Relaxed structures from a DFT study of P on Ge's site next to P on Ge's site in Ge (Fd-3m); at the measured lattice

They can include metastable forms, forms that only their symmetry keeps from distorting, and reference structures, such as a clean host or a free molecule. Many lattices were held, and may come from another functional. Learned potentials proposed many of the starting structures, and made any amorphous part.

A supercell with the defect (214 Ge and 2 P atoms), relaxed in r2SCAN:
216
Lattice="-16.9712 0.0001 0 -0.0001 16.9732 0 0 0 -16.9735" pbc="T T T"
Ge -10.615 0.705 -16.267
Ge -13.468 3.507 -16.271
Ge -7.796 3.546 -16.263
Ge -16.267 6.368 -16.263
Ge -10.622 6.362 -16.271
Ge -4.962 6.383 -16.261
Ge -13.436 9.199 -16.276
Ge -7.775 9.212 -16.27
Ge -2.119 9.2 -16.268
Ge -10.616 12.026 -16.276
Ge -16.262 12.062 -16.32
Ge -4.913 12.058 -16.276
Ge -13.485 14.853 -16.326
Ge -7.781 14.855 -16.265
Ge -4.981 0.729 -16.246
Ge -16.395 0.754 -16.224
Ge -2.146 3.574 -16.241
Ge -2.139 14.987 -16.249
Ge -12.035 2.118 -14.858
Ge -14.859 4.946 -14.853
Ge -12.029 7.783 -14.858
Ge -0.708 7.788 -14.853
Ge -14.855 10.638 -14.885
Ge -9.196 10.622 -14.858
Ge -3.529 10.623 -14.859
Ge -12.056 13.447 -14.887
Ge -6.354 13.448 -14.858
Ge -0.7 13.497 -14.904
Ge -14.91 16.265 -14.901
Ge -9.199 16.268 -14.853
Ge -6.39 2.138 -14.837
Ge -0.749 2.186 -14.795
Ge -9.208 4.957 -14.849
Ge -3.553 4.983 -14.834
Ge -6.369 7.799 -14.849
Ge -3.579 16.309 -14.809
Ge -13.471 0.698 -13.472
Ge -16.262 9.211 -13.455
Ge -13.442 12.027 -13.451
Ge -2.112 12.058 -13.474
Ge -10.629 14.85 -13.457
Ge -7.796 0.711 -13.427
Ge -2.142 0.729 -13.407
Ge -10.624 3.535 -13.436
Ge -4.961 3.546 -13.426
Ge -16.274 3.566 -13.404
Ge -13.441 6.362 -13.445
Ge -7.785 6.371 -13.438
Ge -2.126 6.383 -13.425
Ge -10.606 9.193 -13.448
Ge -4.95 9.211 -13.437
Ge -7.774 12.03 -13.447
Ge -16.271 14.857 -13.435
Ge -4.969 14.861 -13.418
Ge -14.859 2.118 -12.032
Ge -9.209 2.126 -12.016
Ge -3.55 2.138 -11.997
Ge -12.032 4.952 -12.022
Ge -6.373 4.96 -12.014
Ge -0.714 4.973 -12.005
Ge -14.854 7.783 -12.038
Ge -9.195 7.784 -12.025
Ge -3.539 7.799 -12.018
Ge -12.02 10.609 -12.04
Ge -6.363 10.624 -12.024
Ge -0.707 10.631 -12.045
Ge -14.85 13.44 -12.031
Ge -9.196 13.444 -12.04
Ge -3.53 13.448 -12.033
Ge -12.041 16.268 -12.045
Ge -6.377 16.276 -12.01
Ge -0.713 16.275 -12.021
Ge -16.267 0.707 -10.604
Ge -10.624 0.7 -10.612
Ge -4.96 0.711 -10.591
Ge -13.442 3.522 -10.611
Ge -7.787 3.535 -10.6
Ge -2.125 3.546 -10.591
Ge -16.263 6.367 -10.599
Ge -10.609 6.361 -10.611
Ge -4.949 6.371 -10.602
Ge -13.433 9.187 -10.624
Ge -7.774 9.195 -10.613
Ge -2.118 9.212 -10.613
Ge -16.264 12.023 -10.615
Ge -10.6 12.019 -10.625
Ge -4.94 12.03 -10.612
Ge -13.437 14.85 -10.615
Ge -7.783 14.85 -10.604
Ge -2.123 14.855 -10.606
Ge -12.031 2.114 -9.19
Ge -6.371 2.126 -9.178
Ge -0.708 2.121 -9.188
Ge -14.853 4.932 -9.19
Ge -9.198 4.95 -9.189
Ge -3.539 4.957 -9.178
Ge -12.022 7.773 -9.2
Ge -6.362 7.784 -9.192
Ge -0.708 7.778 -9.204
Ge -14.846 10.599 -9.211
Ge -9.184 10.609 -9.202
Ge -3.529 10.622 -9.191
Ge -12.011 13.434 -9.212
Ge -6.347 13.444 -9.191
Ge -0.704 13.438 -9.198
Ge -14.848 16.263 -9.197
Ge -9.189 16.268 -9.198
Ge -3.534 16.268 -9.188
Ge -13.442 0.696 -7.77
Ge -7.775 0.7 -7.762
Ge -2.121 0.705 -7.772
Ge -16.264 3.514 -7.757
Ge -10.608 3.521 -7.778
Ge -4.951 3.535 -7.762
Ge -13.433 6.345 -7.785
Ge -7.776 6.361 -7.778
Ge -2.117 6.362 -7.765
Ge -16.257 9.171 -7.797
Ge -10.598 9.184 -7.788
Ge -4.939 9.193 -7.781
Ge -13.421 12.007 -7.806
Ge -7.762 12.019 -7.786
Ge -2.112 12.026 -7.771
Ge -16.258 14.842 -7.782
Ge -10.594 14.842 -7.793
Ge -4.93 14.85 -7.758
Ge -9.197 2.114 -6.355
Ge -3.529 2.118 -6.352
Ge -12.021 4.933 -6.365
Ge -6.366 4.952 -6.354
Ge -14.845 7.761 -6.377
Ge -9.186 7.773 -6.365
Ge -3.53 7.783 -6.357
Ge -12.01 10.599 -6.377
Ge -6.347 10.609 -6.366
Ge -0.697 10.579 -6.399
Ge -14.829 13.415 -6.396
Ge -9.175 13.434 -6.375
Ge -12.002 16.256 -6.384
Ge -0.7 16.261 -6.367
Ge -14.859 2.086 -6.329
Ge -0.709 4.934 -6.348
Ge -3.5 13.446 -6.33
Ge -6.342 16.268 -6.345
Ge -10.602 6.345 -4.954
Ge -13.418 9.162 -4.968
Ge -7.763 9.187 -4.954
Ge -16.222 11.958 -5.008
Ge -10.581 12.007 -4.965
Ge -13.393 14.808 -4.994
Ge -16.271 0.648 -4.898
Ge -10.617 0.696 -4.945
Ge -4.915 0.698 -4.915
Ge -13.442 3.522 -4.944
Ge -7.776 3.522 -4.944
Ge -2.117 3.507 -4.918
Ge -16.263 6.357 -4.949
Ge -4.942 6.361 -4.945
Ge -2.112 9.199 -4.95
Ge -4.937 12.027 -4.944
Ge -7.772 14.85 -4.949
Ge -2.062 14.853 -4.902
Ge -14.825 10.571 -3.561
Ge -11.99 13.415 -3.557
Ge -0.576 13.391 -3.579
Ge -14.832 16.131 -3.554
Ge -12.058 2.086 -3.526
Ge -6.355 2.118 -3.527
Ge -0.71 2.082 -3.483
Ge -14.852 4.944 -3.534
Ge -9.197 4.932 -3.532
Ge -3.535 4.946 -3.527
Ge -12.009 7.761 -3.541
Ge -6.349 7.783 -3.532
Ge -0.704 7.777 -3.539
Ge -9.176 10.599 -3.54
Ge -3.503 10.638 -3.532
Ge -6.356 13.44 -3.536
Ge -9.19 16.263 -3.538
Ge -3.487 16.265 -3.476
Ge -13.379 11.959 -2.164
P -16.147 14.688 -2.239
Ge -13.488 0.648 -2.115
Ge -7.783 0.707 -2.119
Ge -16.272 3.537 -2.113
Ge -10.629 3.514 -2.122
Ge -4.983 3.566 -2.111
Ge -13.437 6.357 -2.122
Ge -7.788 6.367 -2.123
Ge -2.125 6.368 -2.119
Ge -16.257 9.188 -2.129
Ge -10.59 9.172 -2.129
Ge -4.933 9.211 -2.124
Ge -7.772 12.023 -2.122
Ge -2.068 12.062 -2.125
Ge -10.605 14.842 -2.128
Ge -4.952 14.857 -2.114
Ge -2.164 0.754 -1.991
Ge -14.807 13.391 -0.838
Ge -14.903 2.082 -0.704
Ge -9.199 2.121 -0.707
Ge -3.592 2.186 -0.665
Ge -12.038 4.934 -0.705
Ge -6.382 4.973 -0.7
Ge -0.715 4.957 -0.7
Ge -14.847 7.777 -0.71
Ge -9.183 7.778 -0.706
Ge -3.534 7.788 -0.707
Ge -11.988 10.579 -0.717
Ge -6.342 10.631 -0.707
Ge -0.699 10.608 -0.716
Ge -9.188 13.438 -0.71
Ge -3.483 13.497 -0.714
Ge -12.019 16.261 -0.715
Ge -6.367 16.276 -0.701
P -0.825 16.43 -0.59
